Relaxed structures from a DFT study of CO adsorbed on Rh(111) precovered with 4.0 N per nm²

They can include metastable forms and reference structures, such as a clean host or a free molecule. Learned potentials proposed many of the starting structures, and made any amorphous part.

A slab (CN4ORh64), relaxed in rev-vdW-DF2 with the first 32 atoms held:
70
Lattice="10.7803 0 0 -5.3901 9.336 0 0 0 22.5" pbc="T T F"
Rh 0 1.556 6
Rh 2.695 1.556 6
Rh 5.39 1.556 6
Rh 8.085 1.556 6
Rh -1.347 3.89 6
Rh 1.347 3.89 6
Rh 4.043 3.89 6
Rh 6.738 3.89 6
Rh -2.695 6.224 6
Rh 0 6.224 6
Rh 2.695 6.224 6
Rh 5.39 6.224 6
Rh -4.043 8.558 6
Rh -1.348 8.558 6
Rh 1.348 8.558 6
Rh 4.043 8.558 6
Rh 1.347 0.778 8.2
Rh 4.043 0.778 8.2
Rh 6.738 0.778 8.2
Rh 9.433 0.778 8.2
Rh 0 3.112 8.2
Rh 2.695 3.112 8.2
Rh 5.39 3.112 8.2
Rh 8.085 3.112 8.2
Rh -1.347 5.446 8.2
Rh 1.347 5.446 8.2
Rh 4.043 5.446 8.2
Rh 6.738 5.446 8.2
Rh -2.695 7.78 8.2
Rh 0 7.78 8.2
Rh 2.695 7.78 8.2
Rh 5.39 7.78 8.2
Rh 1.347 2.336 10.326
Rh 6.729 2.337 10.326
Rh 1.348 6.997 10.328
Rh 6.729 6.998 10.331
Rh 0.008 0 10.367
Rh 2.69 0.001 10.37
Rh 5.397 0.004 10.37
Rh -1.352 2.349 10.383
Rh 4.039 2.357 10.4
Rh 0.012 4.668 10.368
Rh 2.691 4.663 10.386
Rh 5.396 4.665 10.387
Rh 8.076 4.667 10.369
Rh -1.351 7.017 10.385
Rh 4.039 7.011 10.387
Rh 2.689 9.334 10.366
Rh -1.351 3.943 12.529
Rh -1.352 8.608 12.531
Rh 4.039 8.61 12.528
Rh -0.046 1.522 12.618
Rh 2.719 1.52 12.613
Rh 5.355 1.517 12.623
Rh 8.118 1.521 12.615
Rh 1.33 3.893 12.605
Rh 6.751 3.89 12.603
Rh -2.664 6.194 12.62
Rh -0.044 6.195 12.624
Rh 2.711 6.213 12.623
Rh 5.359 6.212 12.623
Rh -4.044 8.568 12.607
Rh 1.345 8.567 12.604
Rh 4.04 3.937 12.714
N 1.33 2.317 13.649
N 6.746 2.317 13.652
N -4.034 7.001 13.657
N 1.328 7.004 13.66
C 4.029 4.008 14.554
O 4.022 4.046 15.705

A slab (CN4ORh64), relaxed in rev-vdW-DF2 with the first 32 atoms held:
70
Lattice="10.7803 0 0 -5.3901 9.336 0 0 0 22.5" pbc="T T F"
Rh 0 1.556 6
Rh 2.695 1.556 6
Rh 5.39 1.556 6
Rh 8.085 1.556 6
Rh -1.347 3.89 6
Rh 1.347 3.89 6
Rh 4.043 3.89 6
Rh 6.738 3.89 6
Rh -2.695 6.224 6
Rh 0 6.224 6
Rh 2.695 6.224 6
Rh 5.39 6.224 6
Rh -4.043 8.558 6
Rh -1.348 8.558 6
Rh 1.348 8.558 6
Rh 4.043 8.558 6
Rh 1.347 0.778 8.2
Rh 4.043 0.778 8.2
Rh 6.738 0.778 8.2
Rh 9.433 0.778 8.2
Rh 0 3.112 8.2
Rh 2.695 3.112 8.2
Rh 5.39 3.112 8.2
Rh 8.085 3.112 8.2
Rh -1.347 5.446 8.2
Rh 1.347 5.446 8.2
Rh 4.043 5.446 8.2
Rh 6.738 5.446 8.2
Rh -2.695 7.78 8.2
Rh 0 7.78 8.2
Rh 2.695 7.78 8.2
Rh 5.39 7.78 8.2
Rh 2.693 0.005 10.325
Rh 8.079 4.668 10.325
Rh 1.349 7.002 10.323
Rh 0.008 0.006 10.358
Rh 5.376 0.005 10.377
Rh 1.346 2.329 10.36
Rh 4.046 2.336 10.393
Rh 6.741 2.342 10.364
Rh 9.423 2.343 10.354
Rh 0.012 4.675 10.378
Rh 2.692 4.665 10.39
Rh 5.384 4.67 10.388
Rh -1.348 7.001 10.389
Rh 4.036 7.004 10.361
Rh 6.739 6.991 10.382
Rh 2.692 9.326 10.361
Rh 5.451 1.573 12.544
Rh 1.319 3.827 12.545
Rh 5.339 6.275 12.539
Rh 8.068 1.509 12.647
Rh -0.045 1.594 12.646
Rh 2.671 1.599 12.612
Rh -1.317 3.906 12.603
Rh 6.706 3.853 12.616
Rh -2.708 6.234 12.605
Rh 0.003 6.213 12.603
Rh 2.736 6.226 12.611
Rh -4.058 8.519 12.612
Rh -1.347 8.569 12.598
Rh 1.309 8.588 12.607
Rh 4.035 3.892 12.726
Rh 4.089 8.574 12.653
N 2.681 0.009 13.649
N 8.076 4.662 13.647
N 1.357 7.01 13.652
N 9.422 0.785 13.778
C 4.012 3.899 14.568
O 4.001 3.902 15.721

A slab (CN4ORh64), relaxed in rev-vdW-DF2 with the first 32 atoms held:
70
Lattice="10.7803 0 0 -5.3901 9.336 0 0 0 22.5" pbc="T T F"
Rh 0 1.556 6
Rh 2.695 1.556 6
Rh 5.39 1.556 6
Rh 8.085 1.556 6
Rh -1.347 3.89 6
Rh 1.347 3.89 6
Rh 4.043 3.89 6
Rh 6.738 3.89 6
Rh -2.695 6.224 6
Rh 0 6.224 6
Rh 2.695 6.224 6
Rh 5.39 6.224 6
Rh -4.043 8.558 6
Rh -1.348 8.558 6
Rh 1.348 8.558 6
Rh 4.043 8.558 6
Rh 1.347 0.778 8.2
Rh 4.043 0.778 8.2
Rh 6.738 0.778 8.2
Rh 9.433 0.778 8.2
Rh 0 3.112 8.2
Rh 2.695 3.112 8.2
Rh 5.39 3.112 8.2
Rh 8.085 3.112 8.2
Rh -1.347 5.446 8.2
Rh 1.347 5.446 8.2
Rh 4.043 5.446 8.2
Rh 6.738 5.446 8.2
Rh -2.695 7.78 8.2
Rh 0 7.78 8.2
Rh 2.695 7.78 8.2
Rh 5.39 7.78 8.2
Rh 9.429 2.337 10.324
Rh 2.696 4.67 10.324
Rh -1.353 7.002 10.324
Rh 8.09 0.005 10.365
Rh 10.771 0.009 10.354
Rh 1.355 2.343 10.374
Rh 4.04 2.338 10.382
Rh 6.737 2.342 10.377
Rh -2.686 4.657 10.377
Rh -0.001 4.669 10.392
Rh 5.383 4.669 10.373
Rh -4.035 7.004 10.36
Rh 1.334 7.001 10.376
Rh 4.042 6.988 10.364
Rh -2.696 9.331 10.358
Rh 0.006 9.327 10.372
Rh 2.658 1.492 12.544
Rh 1.389 8.594 12.541
Rh 8.052 1.514 12.615
Rh 0.029 1.577 12.605
Rh 5.375 1.553 12.626
Rh -1.366 3.903 12.6
Rh 1.349 3.885 12.603
Rh 6.685 3.941 12.611
Rh -2.719 6.19 12.608
Rh -0.007 6.243 12.595
Rh 2.651 6.259 12.61
Rh 4.015 8.52 12.648
Rh -4.088 8.602 12.648
Rh -1.367 8.629 12.612
Rh 4.057 3.893 12.684
Rh 5.43 6.27 12.655
N 9.415 2.327 13.643
N -1.371 7.032 13.635
N 2.639 4.717 13.689
N 5.372 7.811 13.784
C 5.513 3.041 14.059
O 5.532 3.032 15.24

A slab (CN4ORh64), relaxed in rev-vdW-DF2 with the first 32 atoms held:
70
Lattice="10.7803 0 0 -5.3901 9.336 0 0 0 22.5" pbc="T T F"
Rh 0 1.556 6
Rh 2.695 1.556 6
Rh 5.39 1.556 6
Rh 8.085 1.556 6
Rh -1.347 3.89 6
Rh 1.347 3.89 6
Rh 4.043 3.89 6
Rh 6.738 3.89 6
Rh -2.695 6.224 6
Rh 0 6.224 6
Rh 2.695 6.224 6
Rh 5.39 6.224 6
Rh -4.043 8.558 6
Rh -1.348 8.558 6
Rh 1.348 8.558 6
Rh 4.043 8.558 6
Rh 1.347 0.778 8.2
Rh 4.043 0.778 8.2
Rh 6.738 0.778 8.2
Rh 9.433 0.778 8.2
Rh 0 3.112 8.2
Rh 2.695 3.112 8.2
Rh 5.39 3.112 8.2
Rh 8.085 3.112 8.2
Rh -1.347 5.446 8.2
Rh 1.347 5.446 8.2
Rh 4.043 5.446 8.2
Rh 6.738 5.446 8.2
Rh -2.695 7.78 8.2
Rh 0 7.78 8.2
Rh 2.695 7.78 8.2
Rh 5.39 7.78 8.2
Rh 2.695 0.004 10.327
Rh 8.08 0.004 10.326
Rh 2.697 4.666 10.331
Rh 8.077 4.666 10.332
Rh -0.003 0.017 10.385
Rh 5.389 0.016 10.381
Rh 1.357 2.337 10.369
Rh 4.042 2.335 10.378
Rh 6.74 2.337 10.378
Rh 9.426 2.335 10.369
Rh -0.002 4.684 10.384
Rh 5.387 4.676 10.395
Rh -4.035 7.001 10.364
Rh -1.352 7.004 10.368
Rh 1.356 7.005 10.368
Rh 4.04 6.999 10.364
Rh -0.003 1.613 12.53
Rh -0.003 6.277 12.53
Rh 5.386 6.297 12.528
Rh 2.672 1.555 12.603
Rh 5.387 1.598 12.601
Rh 8.108 1.552 12.604
Rh -1.319 3.865 12.621
Rh 1.308 3.866 12.625
Rh -2.698 6.229 12.606
Rh 2.696 6.23 12.607
Rh -4.085 8.525 12.622
Rh -1.317 8.533 12.607
Rh 1.306 8.529 12.616
Rh 4.071 8.526 12.618
Rh 4.05 3.887 12.696
Rh 6.719 3.884 12.695
N -2.7 9.326 13.647
N -2.624 4.706 13.698
N 2.613 4.708 13.701
N 2.688 9.326 13.652
C 5.375 2.958 14.106
O 5.374 2.939 15.285

A slab (CN4ORh64), relaxed in rev-vdW-DF2 with the first 32 atoms held:
70
Lattice="10.7803 0 0 -5.3901 9.336 0 0 0 22.5" pbc="T T F"
Rh 0 1.556 6
Rh 2.695 1.556 6
Rh 5.39 1.556 6
Rh 8.085 1.556 6
Rh -1.347 3.89 6
Rh 1.347 3.89 6
Rh 4.043 3.89 6
Rh 6.738 3.89 6
Rh -2.695 6.224 6
Rh 0 6.224 6
Rh 2.695 6.224 6
Rh 5.39 6.224 6
Rh -4.043 8.558 6
Rh -1.348 8.558 6
Rh 1.348 8.558 6
Rh 4.043 8.558 6
Rh 1.347 0.778 8.2
Rh 4.043 0.778 8.2
Rh 6.738 0.778 8.2
Rh 9.433 0.778 8.2
Rh 0 3.112 8.2
Rh 2.695 3.112 8.2
Rh 5.39 3.112 8.2
Rh 8.085 3.112 8.2
Rh -1.347 5.446 8.2
Rh 1.347 5.446 8.2
Rh 4.043 5.446 8.2
Rh 6.738 5.446 8.2
Rh -2.695 7.78 8.2
Rh 0 7.78 8.2
Rh 2.695 7.78 8.2
Rh 5.39 7.78 8.2
Rh 4.039 2.337 10.324
Rh -2.693 4.67 10.325
Rh 4.038 7.002 10.324
Rh 2.7 0.006 10.365
Rh 5.38 0.009 10.354
Rh -1.35 2.338 10.382
Rh 1.346 2.342 10.377
Rh 6.745 2.343 10.374
Rh -0.007 4.669 10.373
Rh 2.705 4.657 10.377
Rh 5.389 4.668 10.392
Rh -1.348 6.988 10.365
Rh 1.355 7.004 10.36
Rh 6.724 7 10.376
Rh -5.384 9.327 10.372
Rh 2.694 9.331 10.358
Rh 8.048 1.491 12.544
Rh -4 8.594 12.54
Rh 2.663 1.513 12.615
Rh -0.014 1.552 12.625
Rh 5.42 1.577 12.605
Rh 1.296 3.94 12.61
Rh 4.025 3.902 12.6
Rh 6.74 3.885 12.603
Rh 2.672 6.19 12.608
Rh 5.383 6.243 12.594
Rh -2.739 6.258 12.611
Rh -1.375 8.519 12.648
Rh 1.303 8.601 12.647
Rh 4.023 8.629 12.612
Rh -1.332 3.892 12.685
Rh 0.04 6.269 12.656
N 4.026 2.327 13.644
N 4.02 7.031 13.635
N 8.029 4.717 13.69
N -0.018 7.811 13.784
C 0.117 3.042 14.057
O 0.141 3.033 15.239
